Relaxed point defects in LaCuGa2 (Cmcm)

Each is one defect in a periodic cell, named by the atoms that it adds and removes. Nearby atoms may have rearranged, and its site needn't be the most stable one. Unless it was free, the lattice is the bulk crystal's, which may come from another functional.

One interstitial N atom (Cu12Ga24La12N), relaxed in r2SCAN with the lattice free:
49
Lattice="0 0 -8.5686 -6.4566 -8.8392 12.8528 0 17.6784 0" pbc="T T T"
Cu -0.014 5.703 -7.51
Ga -0.03 13.253 -7.48
Ga -0.055 4.417 -5.362
Ga -0.084 9.482 -5.362
Cu -0.024 11.925 -5.362
Ga -2.165 -0.65 -3.224
Ga -2.165 4.414 -3.207
Cu -0.014 5.703 -3.214
Ga -0.03 13.253 -3.244
Cu -2.165 14.577 -3.238
La -2.165 10.698 -3.113
Ga -2.165 0.655 -1.078
Cu -2.165 3.081 -1.078
Ga -0.026 4.395 -1.078
La -2.165 7.027 -1.078
N -2.165 9.386 -1.078
Ga -0.067 9.508 -1.078
Ga -2.165 13.269 -1.078
La -0.058 15.687 -1.078
La -2.165 10.698 0.957
Ga -4.3 -4.425 1.089
Ga -2.165 -0.65 1.069
La -4.339 1.929 1.058
Ga -2.165 4.414 1.052
Cu -4.316 5.703 1.059
Ga -4.503 8.125 1.123
Cu -2.165 14.577 1.083
Cu -4.307 -5.754 3.207
La -4.332 -1.931 3.207
Ga -2.165 0.68 3.207
Cu -2.165 3.101 3.207
Ga -4.275 4.417 3.207
La -2.165 6.889 3.207
Ga -4.246 9.482 3.207
Ga -2.165 13.241 3.207
La -6.448 -6.91 5.342
Ga -4.3 -4.425 5.325
Ga -4.503 8.125 5.29
Ga -6.284 -0.714 5.407
La -4.339 1.929 5.355
Cu -4.316 5.703 5.354
Cu -4.361 -5.681 7.491
La -4.273 -1.991 7.491
Ga -4.304 4.395 7.491
La -6.455 6.908 7.491
Ga -4.263 9.508 7.491
La -6.448 -6.91 9.64
Ga -6.284 -0.714 9.575
Cu -6.426 3.158 11.775
